Relaxed point defects in Y5ScN6 (C2/m)

Each is one defect in a periodic cell, named by the atoms that it adds and removes. Nearby atoms may have rearranged, and its site needn't be the most stable one. Unless it was free, the lattice is the bulk crystal's, which may come from another functional.

V in place of one Y atom (N30Sc5VY24, charge +2), loosely relaxed in r2SCAN:
60
Lattice="-7.896 0 5.5821 6.912 5.1297 5.5807 -6.912 5.1297 -5.5807" pbc="T T T"
Sc -4.98 5.109 -2.818
N -3.969 3.414 -1.399
N -6.871 5.124 -1.419
N -3.929 6.797 -1.385
V -0.367 3.592 -0.068
Y -0.009 0.032 0.025
Y -2.989 1.683 -0.027
Y -5.955 3.414 -0.039
Y -8.928 5.126 -0.009
Y -3.064 5.157 -0.011
Y -5.963 6.832 -0.019
Y -0.029 6.845 0.009
Y -2.987 8.577 -0.04
N -1.703 3.506 1.196
N 0.872 5.039 1.321
N -2.001 0.023 1.4
N -4.873 1.673 1.424
N -10.866 5.11 1.45
N -4.982 5.116 1.418
N -1.943 6.778 1.442
N -4.898 8.619 1.433
N 1.007 8.573 1.41
N 1.087 1.554 1.527
N -7.855 3.474 1.464
N -7.849 6.747 1.482
Y 1.863 3.382 2.723
Sc -6.877 5.101 2.699
Y -9.932 6.851 2.748
Y -0.976 1.678 2.767
Y -6.931 1.752 2.811
Y -9.913 3.408 2.776
Y -4.004 3.406 2.798
Sc -1.008 5.205 2.762
Y 1.952 6.825 2.772
Y -3.974 6.856 2.786
Y -1.024 8.55 2.778
Y -6.96 8.553 2.786
N -5.867 3.463 4.114
N -2.865 5.11 4.109
N 3.056 5.143 4.123
N -0.021 6.786 4.146
N -5.884 0.024 4.176
N -2.952 1.701 4.164
N -0.004 3.436 4.177
N -5.945 6.803 4.198
N -8.903 8.588 4.17
N -2.985 8.576 4.179
N -8.802 4.927 4.387
N -8.689 2.09 4.501
Y -2.005 3.428 5.505
Y -5.071 5.091 5.525
Y -4.963 8.563 5.545
Y -5.017 1.705 5.562
Y 0.949 5.121 5.581
Y -2.019 6.801 5.576
N -3.917 3.452 7.017
N -1.038 5.144 7.019
N -3.897 6.757 7.05
Sc -3.098 5.004 8.225
Sc 2.92 5.127 8.331

V in place of one Y atom (N30Sc5VY24, atomic moments summing to 1.7 μB), loosely relaxed in r2SCAN:
60
Lattice="-7.896 0 5.5821 6.912 5.1297 5.5807 -6.912 5.1297 -5.5807" pbc="T T T"
V -6.972 5.163 -5.413
Sc -4.969 5.096 -2.827
Sc -10.945 5.127 -2.724
N -12.728 5.13 -1.461
N -3.98 3.458 -1.437
N -6.861 5.135 -1.428
N -3.96 6.822 -1.428
Y -2.921 1.686 -0.013
Y -5.919 3.427 0.01
Y -8.881 5.128 0.002
Y -2.962 5.131 -0.006
Y -5.919 6.827 0.001
Y -0.005 6.876 0
Y -2.924 8.587 -0.003
N -1.787 0.003 1.266
N 0.916 1.498 1.285
N -4.901 1.65 1.41
N -1.949 3.442 1.403
N -7.875 3.457 1.414
N -10.913 5.136 1.42
N -4.981 5.131 1.416
N 0.937 5.116 1.421
N -7.873 6.812 1.419
N -1.948 6.809 1.41
N -4.884 8.616 1.42
N 0.991 8.641 1.413
Y -6.929 1.694 2.83
Y -0.982 1.701 2.788
Y -9.872 3.422 2.787
Y -3.948 3.414 2.787
Y 1.995 3.438 2.804
Sc -6.906 5.138 2.807
Sc -0.976 5.137 2.786
Y -9.878 6.844 2.788
Y -3.946 6.854 2.798
Y 1.973 6.852 2.785
Y -6.928 8.576 2.827
Y -0.971 8.568 2.769
N -2.989 1.639 4.123
N -0.015 3.443 4.132
N 3.015 5.118 4.144
N -8.915 1.647 4.164
N -5.961 3.451 4.16
N -8.839 5.136 4.154
N -2.911 5.123 4.165
N -5.963 6.803 4.161
N -0.023 6.792 4.152
N -2.985 8.602 4.155
N -8.87 8.652 4.197
Y -4.957 1.679 5.587
Y -7.907 3.407 5.563
Y -1.975 3.437 5.596
Y -4.936 5.136 5.595
Y 0.995 5.137 5.588
Y -1.98 6.837 5.588
Y -4.976 8.59 5.589
N -3.954 3.415 6.971
N -1.043 5.123 7.009
N -3.937 6.821 6.995
Sc -2.905 5.149 8.439

V in place of one Y atom (N30Sc5VY24, charge +1, atomic moments summing to 0.9 μB), loosely relaxed in r2SCAN:
60
Lattice="-7.896 0 5.5821 6.912 5.1297 5.5807 -6.912 5.1297 -5.5807" pbc="T T T"
Sc -4.958 5.086 -2.845
N -3.95 3.443 -1.413
N -6.855 5.137 -1.442
N -3.973 6.828 -1.429
Y -2.921 1.691 -0.005
Y -5.905 3.449 -0.021
Y -8.874 5.138 -0.016
Y -2.943 5.147 -0.011
Y -5.898 6.834 -0.021
Y -2.903 8.594 -0.015
N 0.902 1.515 1.244
N -4.914 1.656 1.438
N -7.872 3.45 1.444
N -1.944 3.454 1.401
N -10.906 5.128 1.436
N -4.986 5.139 1.416
N 0.937 5.134 1.419
N -7.862 6.815 1.43
N -1.933 6.834 1.402
N -4.918 8.628 1.446
N 1.032 8.637 1.432
N -2.099 0.019 1.467
Sc -3.808 0.005 2.693
Y -0.965 1.709 2.748
Y -0.945 8.58 2.745
Y -6.896 1.754 2.768
Y -9.865 3.438 2.781
Y -3.931 3.439 2.782
Y 2 3.444 2.802
Sc -0.954 5.149 2.775
Sc -6.898 5.154 2.781
Y -9.862 6.847 2.8
Y 1.994 6.849 2.783
Y -3.938 6.866 2.783
Y -6.924 8.544 2.784
N -0.026 3.45 4.136
N 3.01 5.123 4.143
N -8.914 8.645 4.133
N -3.012 1.651 4.159
N -5.938 3.459 4.159
N -8.834 5.134 4.158
N -2.912 5.14 4.164
N -5.949 6.833 4.167
N -0.031 6.809 4.153
N -3.009 8.627 4.156
N -8.781 1.522 4.294
N -6.228 0.033 4.401
V -7.697 0.21 5.439
Y -4.904 1.734 5.592
Y -1.956 3.448 5.564
Y -7.876 3.451 5.57
Y -4.918 5.145 5.578
Y 1.008 5.141 5.583
Y -1.967 6.837 5.568
Y -7.881 6.896 5.574
Y -4.934 8.566 5.607
N -3.957 3.427 6.977
N -1.048 5.134 7.023
N -3.936 6.843 6.988
Sc -2.885 5.092 8.413

V in place of one Y atom (N30Sc5VY24, charge +2), relaxed in HSE06:
60
Lattice="-7.896 0 5.5821 6.912 5.1297 5.5807 -6.912 5.1297 -5.5807" pbc="T T T"
Sc -10.702 5.136 -2.859
Sc -4.869 5.131 -2.707
N -4.027 3.488 -1.49
N -4.026 6.766 -1.493
N -6.872 5.125 -1.447
N -13.148 5.125 -1.102
Y -2.868 1.677 0.023
Y -5.903 3.435 0.013
Y -8.858 5.135 0.013
Y -2.937 5.133 0.025
Y -5.904 6.837 0.013
Y -2.871 8.592 0.025
V -14.423 5.121 0.147
N 0.865 1.411 1.188
N 0.873 8.835 1.191
N -4.941 1.652 1.423
N -7.886 3.434 1.403
N -1.966 3.415 1.364
N -10.913 5.128 1.407
N -4.988 5.127 1.413
N 0.93 5.125 1.421
N -7.882 6.818 1.409
N -1.962 6.835 1.366
N -4.941 8.6 1.418
Y -6.927 1.748 2.815
Y -0.975 1.701 2.795
Y -9.863 3.432 2.783
Y -3.931 3.42 2.792
Y 2.038 3.475 2.84
Sc -6.871 5.142 2.803
Sc -0.925 5.138 2.824
Y -9.863 6.842 2.785
Y -3.931 6.849 2.791
Y 2.04 6.792 2.838
Y -6.927 8.522 2.817
Y -0.976 8.569 2.796
N -3.026 1.623 4.124
N -8.943 1.668 4.117
N -5.97 3.452 4.147
N -0.042 3.45 4.11
N 2.998 5.127 4.138
N -5.97 6.796 4.139
N -0.045 6.796 4.104
N -8.934 8.59 4.133
N -3.023 8.628 4.127
N -8.846 5.127 4.168
N -2.921 5.128 4.169
Y -7.9 3.444 5.55
Y -7.9 6.826 5.55
Y -4.89 1.716 5.589
Y -1.956 3.456 5.591
Y -4.916 5.131 5.595
Y 1.026 5.134 5.641
Y -1.955 6.816 5.594
Y -4.883 8.551 5.593
N -3.997 3.383 6.942
N -3.997 6.867 6.944
N -1.058 5.125 7.034
N 4.81 5.127 7.056
Sc -2.825 5.138 8.495

V in place of one Y atom (N30Sc5VY24, charge +1, atomic moments summing to 0.9 μB), relaxed in HSE06:
60
Lattice="-7.896 0 5.5821 6.912 5.1297 5.5807 -6.912 5.1297 -5.5807" pbc="T T T"
Sc -10.705 5.134 -2.867
Sc -4.924 5.134 -2.799
N -3.999 3.456 -1.452
N -3.998 6.792 -1.457
N -6.877 5.127 -1.428
N -13.166 5.13 -1.134
Y -2.886 1.682 0.007
Y -5.906 3.443 0.001
V -14.498 5.131 0.039
Y -8.874 5.134 -0.007
Y -2.944 5.131 0.004
Y -5.904 6.826 0
Y -2.887 8.585 0.006
N 0.925 1.495 1.293
N 0.929 8.755 1.294
N -4.932 1.648 1.431
N -7.889 3.438 1.41
N -1.96 3.429 1.377
N -10.913 5.129 1.408
N -4.989 5.127 1.41
N 0.939 5.125 1.42
N -7.883 6.817 1.412
N -1.961 6.823 1.382
N -4.931 8.603 1.426
Y -6.931 1.747 2.803
Y -0.954 1.701 2.769
Y -9.866 3.433 2.79
Y -3.933 3.417 2.789
Y 2.019 3.444 2.817
Sc -6.884 5.135 2.804
Sc -0.945 5.138 2.802
Y -9.866 6.837 2.79
Y 2.02 6.823 2.815
Y -3.935 6.852 2.792
Y -6.931 8.519 2.802
Y -0.951 8.567 2.768
N -3.032 1.629 4.134
N -5.962 3.456 4.147
N -0.035 3.457 4.124
N 3.011 5.126 4.141
N -5.966 6.799 4.145
N -0.036 6.792 4.121
N -3.029 8.624 4.137
N -8.917 1.656 4.151
N -8.848 5.128 4.154
N -2.913 5.128 4.166
N -8.914 8.594 4.155
Y -4.915 1.715 5.61
Y -7.892 3.423 5.565
Y -1.956 3.449 5.583
Y -4.918 5.132 5.59
Y 1.026 5.132 5.622
Y -7.894 6.849 5.569
Y -1.955 6.82 5.583
Y -4.912 8.55 5.613
N -3.979 3.401 6.95
N -1.053 5.127 7.026
N -3.977 6.853 6.954
N 4.816 5.127 7.052
Sc -2.849 5.134 8.483

V in place of one Y atom (N30Sc5VY24, atomic moments summing to 1.8 μB), loosely relaxed in HSE06:
60
Lattice="-7.896 0 5.5821 6.912 5.1297 5.5807 -6.912 5.1297 -5.5807" pbc="T T T"
V -6.991 5.168 -5.434
Sc -4.974 5.095 -2.828
Sc -10.948 5.131 -2.719
N -12.726 5.128 -1.468
N -3.975 3.456 -1.43
N -6.86 5.135 -1.433
N -3.961 6.826 -1.425
Y -2.921 1.687 -0.003
Y -5.919 3.432 0.009
Y -0.011 3.413 -0.009
Y -8.887 5.128 -0.004
Y -2.962 5.134 -0.007
Y -5.918 6.828 0.003
Y 0 6.868 0.002
Y -2.928 8.582 0.002
N -1.783 0 1.26
N 0.924 1.515 1.296
N -4.904 1.655 1.409
N -1.954 3.447 1.402
N -7.876 3.455 1.409
N -10.914 5.135 1.419
N -4.981 5.131 1.414
N 0.941 5.116 1.421
N -7.875 6.813 1.415
N -1.946 6.809 1.408
N -4.886 8.611 1.419
N 1.002 8.625 1.419
Y -6.928 1.699 2.833
Y -0.982 1.709 2.783
Y -9.876 3.419 2.789
Y -3.948 3.415 2.79
Y 1.995 3.435 2.804
Sc -6.914 5.138 2.803
Sc -0.97 5.135 2.791
Y -9.881 6.844 2.79
Y -3.943 6.854 2.793
Y 1.981 6.851 2.789
Y -6.929 8.571 2.829
Y -0.965 8.559 2.769
N -2.991 1.64 4.125
N -0.016 3.445 4.136
N 3.016 5.118 4.146
N -2.983 8.602 4.148
N -8.919 1.651 4.158
N -5.963 3.454 4.159
N -8.838 5.136 4.155
N -2.914 5.124 4.161
N -5.96 6.804 4.162
N -0.02 6.788 4.153
N -8.871 8.657 4.198
Y -4.966 1.676 5.585
Y -1.978 3.441 5.592
Y -4.933 5.132 5.594
Y 0.998 5.135 5.596
Y -1.979 6.83 5.584
Y -4.973 8.59 5.588
N -3.953 3.413 6.969
N -1.043 5.123 7.014
N -3.933 6.818 6.985
Sc -2.904 5.152 8.447
